Relaxed crystal structures

Tb2H4Se (R-3m), relaxed in r2SCAN:
{"group": "R-3m", "cell": {"a": 3.778, "c": 21.529}, "sites": [["Tb", "6c", 0, 0, 0.2412], ["H", "6c", 0, 0, 0.1377], ["H", "6c", 0, 0, 0.4337], ["Se", "3a", 0, 0, 0]]}

TbHBr2 (P63/mmc), relaxed in r2SCAN:
{"group": "P6_3/mmc", "cell": {"a": 3.845, "c": 14.58}, "sites": [["Tb", "2b", 0, 0, 0.25], ["H", "2c", "1/3", "2/3", 0.25], ["Br", "4f", "1/3", "2/3", 0.6188]]}

TbBiSe3 (R3m), relaxed in r2SCAN:
{"group": "R3m", "cell": {"a": 4.156, "c": 29.785}, "sites": [["Tb", "3a", 0, 0, 0], ["Bi", "3a", 0, 0, 0.2037], ["Se", "3a", 0, 0, 0.3798], ["Se", "3a", 0, 0, 0.6055], ["Se", "3a", 0, 0, 0.8194]]}

TbHI2 (R3m), relaxed in r2SCAN:
{"group": "R3m", "cell": {"a": 4.016, "c": 24.069}, "sites": [["Tb", "3a", 0, 0, 0], ["H", "3a", 0, 0, 0.3333], ["I", "3a", 0, 0, 0.5787], ["I", "3a", 0, 0, 0.7546]]}
